Relaxed structures from a DFT study of interstitial H in amorphous In-Zn oxide (In:Zn = 1:2)

They can include metastable forms and reference structures, such as a clean host or a free molecule. Learned potentials proposed many of the starting structures, and made any amorphous part.

A periodic cell (HIn24O84Zn48, charge -1), relaxed in r2SCAN:
157
Lattice="12.4766 0 0 0 12.4766 0 0 0 12.4766" pbc="T T T"
Zn 2.664 7.866 0.015
O 9.564 9.175 0.11
O 8.713 0.553 0.228
O 2.733 9.827 0.282
O 11.244 11.482 0.252
In 0.801 10.602 0.566
In 6.587 12.461 0.595
O 12.033 6.322 0.747
O 9.338 6.536 0.779
In 7.375 9.148 0.799
O 11.626 2.209 0.867
Zn 10.513 5.088 1.012
Zn 9.366 2.293 1.139
O 5.269 9.246 1.299
O 4.506 12.214 1.334
O 1.845 3.808 1.378
In 7.452 5.809 1.377
Zn 10.739 7.934 1.353
O 4.539 3.095 1.646
O 0.024 8.954 1.624
In 9.644 11.608 1.59
In 3.523 5.069 1.731
O 5.387 6.002 1.662
O 2.78 7.045 1.732
Zn 3.792 10.441 1.846
Zn 0.86 7.144 1.935
O 8.145 3.818 1.99
O 7.752 10.838 2.042
In 0.043 3.509 2.222
O 6.734 1.14 2.526
Zn 6.304 3.085 2.498
O 7.389 7.697 2.546
O 0.873 11.717 2.465
O 9.886 1.039 2.662
In 5.137 7.743 2.782
Zn 2.946 2.43 2.923
O 10.914 4.594 2.885
Zn 5.138 0.249 3.216
In 11.853 0.45 3.27
O 0.887 2.024 3.376
O 10.657 7.898 3.36
O 10.711 11.016 3.405
Zn 12.006 9.501 3.466
O 3.16 10.003 3.631
Zn 9.004 4.12 3.713
Zn 7.039 10.11 3.735
Zn 8.192 1.052 3.755
O 3.113 4.229 3.753
O 0.87 6.837 3.872
Zn 8.787 7.633 3.885
Zn 2.145 11.706 3.916
O 3.456 0.824 3.974
O 6.356 4.091 4.145
H 5.703 8.985 4.196
O 4.109 6.842 4.343
Zn 2.237 8.311 4.413
In 11.339 6.188 4.481
O 5.882 11.436 4.521
Zn 4.751 4.915 4.62
Zn 1.774 5.285 4.586
O 9.167 5.822 4.686
O 8.678 2.647 4.924
O 8.363 9.26 4.909
Zn 9.573 10.8 4.986
O 0.623 9.448 5.106
Zn 4.519 10.13 5.143
Zn 0.654 2.52 5.239
O 11.692 1.079 5.34
O 0.002 4.41 5.264
O 8.487 12.394 5.337
Zn 6.779 3.011 5.675
Zn 9.829 1.394 5.815
O 1.733 12.037 5.886
In 3.707 0.925 6.116
O 5.736 1.487 6.156
O 3.372 8.877 6.191
O 2.266 2.53 6.33
O 2.319 5.943 6.315
Zn 4.285 6.895 6.314
Zn 8.518 5.323 6.437
Zn 11.599 9.044 6.415
O 11.425 7.124 6.458
In 6.628 12.095 6.52
Zn 12.27 12.074 6.487
Zn 7.663 8.75 6.648
O 10.783 10.793 6.59
O 4.739 4.904 6.653
O 4.471 11.455 6.796
In 1.926 10.214 6.919
Zn 2.959 4.229 7.045
Zn 11.81 4.224 7.051
O 5.902 7.878 7.187
O 7.381 3.969 7.303
In 1.014 7.013 7.413
O 8.575 7.091 7.383
O 7.819 10.551 7.486
O 9.997 4.465 7.57
O 9.738 1.111 7.74
Zn 1.475 1.459 7.881
O 0.484 8.967 7.917
Zn 9.494 11.574 7.88
Zn 8.855 2.912 8.078
O 0.054 2.775 8.198
Zn 4.354 8.701 8.155
Zn 5.719 4.403 8.28
O 3.304 1.057 8.369
O 0.263 12.457 8.408
O 12.369 5.648 8.501
In 10.334 6.441 8.472
O 2.833 7.554 8.568
Zn 11.341 1.333 8.815
O 6.408 12.386 8.829
In 7.028 7.114 8.888
O 2.725 4.309 9.037
O 2.452 10.53 8.964
In 4.297 11.707 8.952
Zn 0.812 4.16 9.335
O 5.286 9.775 9.422
Zn 3.579 2.556 9.539
O 5.475 5.947 9.566
O 5.434 3.103 9.7
Zn 1.409 8.822 9.739
In 7.295 10.545 9.657
O 8.14 8.636 9.796
Zn 6.488 1.478 9.874
O 8.364 2.293 9.884
O 8.578 5.782 9.879
O 9.387 11.412 9.915
Zn 1.137 11.616 9.993
In 3.341 6.187 10.055
O 10.898 7.402 10.321
O 11.12 1.399 10.705
O 0.203 10.021 10.843
Zn 9.255 0.76 10.85
In 8.107 4.05 10.921
O 1.576 7.246 10.952
O 4.211 11.775 11.006
In 10.648 10.171 11.079
O 0.332 4.363 11.175
Zn 12.348 6.428 11.296
In 9.02 7.378 11.299
O 4.254 7.77 11.343
O 3.134 2.223 11.44
Zn 11.396 3.139 11.515
In 4.69 9.825 11.561
O 6.243 1.561 11.807
Zn 5.511 6.342 11.785
O 6.758 10.654 11.803
O 1.372 12.368 11.83
Zn 2.007 3.729 11.941
O 3.655 4.979 11.88
In 5.003 3.202 12.011
O 6.598 4.643 12.141
Zn 3.281 0.402 12.232
O 9.73 3.783 12.214
O 7.096 7.395 12.18
Zn 12.175 0.714 12.253

A periodic cell (HIn24O84Zn48, charge -1), relaxed in HSE06:
157
Lattice="12.4766 0 0 0 12.4766 0 0 0 12.4766" pbc="T T T"
Zn 2.675 7.855 0.006
O 9.562 9.154 0.068
O 8.697 0.567 0.235
O 2.717 9.819 0.285
O 11.22 11.493 0.287
In 0.796 10.609 0.581
In 6.57 12.459 0.591
O 12.031 6.334 0.739
O 9.332 6.524 0.73
In 7.375 9.139 0.782
O 11.635 2.23 0.861
Zn 10.513 5.097 1.021
Zn 9.367 2.311 1.136
In 7.461 5.808 1.336
Zn 10.735 7.921 1.321
O 5.272 9.22 1.298
O 4.517 12.197 1.349
O 1.844 3.827 1.392
O 4.547 3.109 1.632
O 5.393 6.012 1.589
O 0.01 8.969 1.614
In 9.615 11.652 1.609
In 3.539 5.067 1.74
O 2.759 7.01 1.712
Zn 3.797 10.417 1.837
Zn 0.85 7.154 1.939
O 8.153 3.841 1.986
O 7.758 10.813 2.028
In 0.051 3.5 2.224
O 6.742 1.115 2.528
Zn 6.316 3.062 2.475
O 7.405 7.671 2.521
O 0.843 11.744 2.466
O 9.893 1.063 2.664
In 5.188 7.711 2.773
Zn 2.949 2.446 2.943
O 10.943 4.6 2.88
Zn 5.139 0.237 3.227
In 11.835 0.453 3.287
O 10.647 7.872 3.334
O 0.873 2.021 3.376
Zn 11.918 9.517 3.429
O 10.657 11.046 3.406
O 3.124 10.046 3.616
Zn 8.988 4.118 3.725
O 3.122 4.241 3.749
Zn 7.038 10.118 3.729
Zn 8.197 1.066 3.769
O 0.876 6.9 3.893
Zn 8.784 7.624 3.884
Zn 2.124 11.745 3.917
O 3.463 0.836 3.989
O 6.383 3.995 4.152
H 5.69 8.988 4.164
O 4.309 6.744 4.335
Zn 2.074 8.48 4.42
In 11.347 6.195 4.481
O 5.868 11.419 4.546
Zn 4.805 4.857 4.634
Zn 1.811 5.346 4.568
O 9.184 5.816 4.692
O 8.707 2.637 4.941
O 8.348 9.25 4.909
Zn 9.553 10.8 5.014
O 0.514 9.572 5.073
Zn 4.492 10.104 5.118
Zn 0.663 2.532 5.233
O 0.023 4.43 5.25
O 11.704 1.06 5.345
O 8.466 12.394 5.35
Zn 6.798 2.963 5.708
Zn 9.839 1.367 5.831
O 1.746 12.028 5.914
In 3.708 0.908 6.13
O 3.289 8.846 6.107
O 5.729 1.447 6.184
O 2.277 2.514 6.326
O 2.342 5.948 6.31
Zn 4.288 6.897 6.279
Zn 8.53 5.317 6.444
Zn 11.619 9.061 6.431
O 11.445 7.136 6.452
Zn 12.272 12.032 6.478
In 6.606 12.066 6.529
O 10.752 10.792 6.62
O 4.746 4.876 6.659
Zn 7.665 8.751 6.66
O 4.43 11.42 6.819
Zn 2.965 4.226 7.04
Zn 11.828 4.238 7.039
In 2.007 10.246 6.974
O 5.896 7.886 7.202
O 7.391 3.961 7.308
In 1.046 7.021 7.398
O 8.581 7.086 7.386
O 7.801 10.558 7.495
O 10.016 4.472 7.576
O 9.744 1.121 7.758
Zn 1.475 1.443 7.862
O 0.543 8.976 7.884
Zn 9.475 11.587 7.9
Zn 8.866 2.922 8.091
O 0.065 2.777 8.182
Zn 4.395 8.645 8.236
Zn 5.719 4.398 8.284
O 3.301 1.046 8.382
O 0.267 12.45 8.405
O 12.4 5.656 8.463
In 10.353 6.432 8.45
O 2.855 7.542 8.561
Zn 11.363 1.335 8.814
O 6.398 12.377 8.849
In 7.043 7.094 8.885
O 2.729 4.309 9.035
O 2.46 10.529 9.01
In 4.301 11.713 8.977
Zn 0.817 4.168 9.318
O 5.285 9.795 9.446
Zn 3.573 2.555 9.548
O 5.476 5.961 9.552
O 5.425 3.099 9.704
Zn 1.384 8.826 9.748
In 7.284 10.539 9.668
O 8.122 8.634 9.776
Zn 6.487 1.485 9.882
O 8.357 2.313 9.898
O 8.567 5.778 9.868
O 9.363 11.42 9.935
In 3.349 6.18 10.049
Zn 1.119 11.614 10.006
O 10.895 7.333 10.291
O 11.124 1.393 10.707
O 0.159 10.032 10.845
Zn 9.253 0.782 10.857
In 8.126 4.069 10.924
O 1.581 7.244 10.932
O 4.206 11.763 11.024
In 10.627 10.235 11.117
O 0.344 4.348 11.159
Zn 12.359 6.412 11.289
In 9.027 7.384 11.264
O 4.253 7.783 11.323
O 3.136 2.228 11.451
Zn 11.401 3.138 11.513
In 4.686 9.826 11.571
O 6.214 1.55 11.815
Zn 5.5 6.354 11.813
O 6.75 10.652 11.812
O 3.663 4.983 11.865
O 1.357 12.358 11.851
In 5.006 3.21 12.001
Zn 2.016 3.744 11.958
O 6.608 4.63 12.124
Zn 3.276 0.404 12.229
O 9.738 3.786 12.207
O 7.108 7.402 12.156
Zn 12.163 0.714 12.273

A periodic cell (HIn24O84Zn48, charge -1), relaxed in r2SCAN:
157
Lattice="12.4766 0 0 0 12.4766 0 0 0 12.4766" pbc="T T T"
Zn 2.661 7.856 0.034
O 9.525 9.22 0.092
O 11.226 11.462 0.158
O 8.724 0.657 0.265
O 2.706 9.801 0.334
In 0.761 10.57 0.54
In 6.608 0.02 0.633
In 7.335 9.22 0.764
O 11.607 2.241 0.876
O 12.361 5.72 0.955
O 9.355 6.65 1.002
Zn 9.423 2.346 1.17
Zn 10.469 5.154 1.152
O 5.221 9.293 1.267
O 4.505 12.235 1.339
O 1.998 3.582 1.38
In 7.442 5.747 1.384
Zn 10.56 8.203 1.489
In 9.676 11.662 1.538
O 4.628 3.063 1.622
O 12.453 8.851 1.6
In 3.583 4.996 1.664
O 2.86 7.002 1.749
Zn 3.756 10.501 1.851
O 8.17 3.808 2.013
O 5.479 5.873 1.966
Zn 0.866 7.095 1.959
O 7.774 10.931 1.967
In 0.094 3.654 2.104
O 0.834 11.635 2.499
O 6.713 1.111 2.593
Zn 6.321 3.064 2.561
In 4.956 7.753 2.614
O 9.902 1.049 2.682
O 7.208 8.117 2.757
Zn 2.93 2.423 2.901
O 10.899 4.555 2.998
Zn 5.163 0.156 3.274
In 11.873 0.506 3.25
O 0.838 2.105 3.346
O 10.627 7.945 3.437
O 10.71 11.016 3.367
Zn 12.046 9.539 3.483
O 3.179 9.953 3.64
Zn 7.191 10.007 3.627
O 3.177 4.289 3.731
Zn 8.217 1.052 3.76
Zn 9.017 4.11 3.766
O 3.452 0.789 3.94
O 0.894 6.85 3.895
Zn 8.735 7.626 3.938
Zn 2.128 11.678 3.932
O 6.413 4.102 4.177
O 4.227 7.045 4.387
O 5.878 11.116 4.443
Zn 4.836 5.041 4.531
In 11.333 6.196 4.496
Zn 2.239 8.294 4.484
Zn 1.798 5.277 4.589
O 9.127 5.849 4.71
O 8.693 2.628 4.954
O 8.406 9.264 4.983
Zn 9.61 10.81 4.979
O 0.608 9.44 5.148
Zn 0.633 2.56 5.214
Zn 4.403 10.17 5.239
O 11.703 1.081 5.333
O 0.049 4.461 5.306
O 8.468 12.364 5.323
Zn 6.791 3 5.69
Zn 9.837 1.359 5.822
O 1.733 12.04 5.885
O 5.772 1.404 5.955
In 3.716 0.96 6.079
O 2.278 2.558 6.284
O 2.389 6.01 6.292
Zn 4.341 6.907 6.348
O 3.33 8.904 6.271
Zn 8.526 5.36 6.482
O 11.428 7.114 6.465
Zn 11.536 9.035 6.484
In 6.645 12.037 6.494
Zn 12.26 12.104 6.506
O 4.782 4.925 6.609
O 10.781 10.815 6.605
Zn 7.708 8.769 6.704
O 4.504 11.505 6.752
Zn 2.998 4.252 6.988
In 1.824 10.218 6.954
Zn 11.795 4.233 7.053
O 5.891 7.918 7.202
O 7.391 3.969 7.303
In 1.01 7.003 7.388
O 8.618 7.119 7.456
O 7.825 10.546 7.536
O 9.995 4.479 7.612
O 9.757 1.113 7.739
Zn 1.487 1.445 7.842
O 0.447 8.931 7.959
Zn 9.518 11.553 7.961
O 0.053 2.746 8.138
Zn 8.871 2.898 8.058
Zn 4.28 8.711 8.198
O 3.331 1.09 8.307
Zn 5.729 4.427 8.26
O 0.292 12.444 8.434
O 12.402 5.624 8.485
In 10.352 6.389 8.59
O 2.76 7.568 8.658
Zn 11.358 1.319 8.829
O 6.362 12.411 8.781
In 7.008 7.148 8.885
O 2.47 10.541 8.925
In 4.285 11.727 8.919
O 2.759 4.31 8.988
Zn 0.847 4.11 9.271
H 10.52 9.326 9.361
O 5.259 9.798 9.415
Zn 3.624 2.568 9.493
O 5.428 5.975 9.542
O 5.474 3.129 9.682
In 7.267 10.584 9.686
Zn 6.515 1.487 9.829
Zn 1.344 8.748 9.793
O 8.366 2.338 9.873
O 8.471 5.828 9.911
O 7.956 8.615 9.982
Zn 1.21 11.592 10.043
O 9.222 11.572 9.95
In 3.285 6.155 10.093
O 10.902 6.942 10.576
O 11.098 1.437 10.706
Zn 9.216 0.819 10.874
In 8.123 4.067 10.919
O 0.326 10.002 10.924
In 10.658 10.175 10.908
O 4.089 11.756 10.972
O 0.425 4.194 11.122
O 1.548 7.154 11.055
O 3.217 2.177 11.38
In 9.021 7.382 11.375
O 4.267 7.756 11.369
Zn 11.356 3.17 11.527
Zn 12.427 6.158 11.483
In 4.63 9.844 11.537
Zn 5.614 6.351 11.574
O 6.266 1.526 11.763
O 6.678 10.698 11.808
Zn 2.055 3.602 11.938
O 3.681 4.943 11.886
O 1.366 12.403 11.883
In 5.048 3.169 11.993
O 6.594 4.662 12.135
Zn 12.153 0.736 12.236
O 9.74 3.911 12.237
Zn 3.281 0.405 12.261
O 7.104 7.325 12.366

A periodic cell (HIn24O84Zn48, charge -1), relaxed in HSE06:
157
Lattice="12.4766 0 0 0 12.4766 0 0 0 12.4766" pbc="T T T"
Zn 2.692 7.845 0.038
O 9.517 9.204 0.078
O 11.207 11.453 0.169
O 8.714 0.658 0.264
O 2.695 9.795 0.332
In 0.757 10.568 0.539
In 6.601 0.009 0.635
In 7.327 9.208 0.756
O 11.616 2.247 0.872
O 12.358 5.733 0.949
O 9.352 6.637 0.971
Zn 9.422 2.347 1.161
Zn 10.476 5.155 1.153
In 7.46 5.727 1.336
O 5.217 9.261 1.282
O 4.511 12.21 1.345
O 1.995 3.613 1.396
Zn 10.559 8.186 1.47
In 9.661 11.677 1.541
O 4.631 3.075 1.609
O 12.449 8.858 1.595
In 3.599 4.996 1.671
O 2.863 6.985 1.753
Zn 3.756 10.471 1.846
O 5.498 5.878 1.875
O 7.775 10.92 1.947
O 8.182 3.819 2.008
Zn 0.869 7.095 1.961
In 0.093 3.647 2.099
Zn 6.327 3.053 2.545
O 0.805 11.653 2.501
O 6.714 1.099 2.589
In 5.006 7.717 2.617
O 9.905 1.052 2.672
O 7.23 8.12 2.739
Zn 2.929 2.447 2.923
O 10.92 4.562 2.995
Zn 5.159 0.145 3.27
In 11.857 0.511 3.255
O 0.823 2.108 3.34
O 10.626 7.928 3.422
O 10.671 11.03 3.366
Zn 11.994 9.555 3.46
O 3.143 9.985 3.643
Zn 7.19 10.002 3.615
O 3.187 4.308 3.732
Zn 8.219 1.054 3.761
Zn 9.018 4.112 3.768
O 0.9 6.893 3.906
Zn 8.74 7.624 3.94
Zn 2.108 11.713 3.933
O 3.457 0.8 3.953
O 6.423 4.061 4.171
O 4.404 6.993 4.398
O 5.872 11.099 4.444
In 11.34 6.201 4.497
Zn 2.124 8.413 4.483
Zn 4.87 5.019 4.556
Zn 1.818 5.32 4.586
O 9.143 5.845 4.717
O 8.709 2.62 4.952
O 8.393 9.257 4.987
Zn 9.591 10.81 4.996
O 0.541 9.516 5.145
Zn 0.637 2.568 5.206
Zn 4.382 10.17 5.231
O 11.704 1.073 5.327
O 0.06 4.474 5.3
O 8.451 12.365 5.33
Zn 6.806 2.98 5.695
Zn 9.836 1.342 5.827
O 1.733 12.035 5.906
O 5.772 1.39 5.977
In 3.725 0.958 6.087
O 3.283 8.894 6.229
O 2.289 2.548 6.275
O 2.393 6.013 6.299
Zn 4.336 6.907 6.343
Zn 8.539 5.363 6.492
O 11.446 7.114 6.457
Zn 11.542 9.04 6.5
In 6.63 12.026 6.495
Zn 12.246 12.086 6.497
O 4.781 4.911 6.625
O 10.757 10.813 6.622
Zn 7.7 8.772 6.714
O 4.497 11.499 6.755
Zn 2.997 4.25 6.994
In 1.839 10.231 6.973
Zn 11.804 4.252 7.052
O 5.881 7.924 7.231
O 7.398 3.965 7.301
In 1.021 7.003 7.39
O 8.618 7.119 7.471
O 7.805 10.555 7.538
O 10.004 4.485 7.627
O 9.766 1.123 7.747
Zn 1.489 1.43 7.818
O 0.472 8.928 7.948
Zn 9.498 11.562 7.971
O 0.07 2.754 8.126
Zn 8.872 2.901 8.067
Zn 4.284 8.708 8.221
O 3.332 1.087 8.31
Zn 5.734 4.419 8.268
O 0.295 12.443 8.428
O 12.408 5.637 8.479
In 10.351 6.381 8.594
O 2.771 7.559 8.653
Zn 11.379 1.329 8.825
O 6.353 12.405 8.794
In 7.008 7.145 8.892
O 2.478 10.541 8.927
In 4.286 11.733 8.924
O 2.759 4.314 8.996
Zn 0.847 4.12 9.268
H 10.506 9.307 9.4
O 5.253 9.816 9.422
Zn 3.616 2.567 9.505
O 5.439 5.977 9.548
O 5.463 3.12 9.686
In 7.255 10.582 9.689
Zn 6.512 1.488 9.843
Zn 1.334 8.746 9.802
O 8.36 2.347 9.883
O 8.472 5.831 9.909
O 7.942 8.617 9.971
Zn 1.208 11.586 10.046
O 9.206 11.565 9.96
In 3.299 6.159 10.087
O 10.892 6.919 10.565
O 11.102 1.436 10.704
Zn 9.223 0.82 10.873
In 8.152 4.079 10.912
O 0.31 10.009 10.929
In 10.647 10.182 10.923
O 1.564 7.153 11.049
O 4.066 11.742 10.967
O 0.435 4.191 11.119
O 3.217 2.188 11.395
In 9.023 7.395 11.354
O 4.276 7.77 11.354
Zn 11.37 3.164 11.531
Zn 12.439 6.16 11.474
In 4.625 9.848 11.534
Zn 5.606 6.342 11.593
O 6.232 1.501 11.773
O 6.66 10.684 11.815
O 3.702 4.955 11.881
O 1.355 12.393 11.895
In 5.054 3.168 11.988
Zn 2.07 3.626 11.954
O 6.615 4.636 12.111
Zn 12.138 0.722 12.241
O 9.749 3.907 12.23
Zn 3.28 0.402 12.255
O 7.116 7.324 12.345
